Relaxed crystal structures

NbCoAs (Pnma), relaxed in r2SCAN:
{"group": "Pnma", "cell": {"a": 6.302, "b": 3.715, "c": 7.139}, "sites": [["Nb", "4c", 0.02, 0.25, 0.1712], ["Co", "4c", 0.1462, 0.25, 0.5659], ["As", "4c", 0.28, 0.25, 0.8793]]}
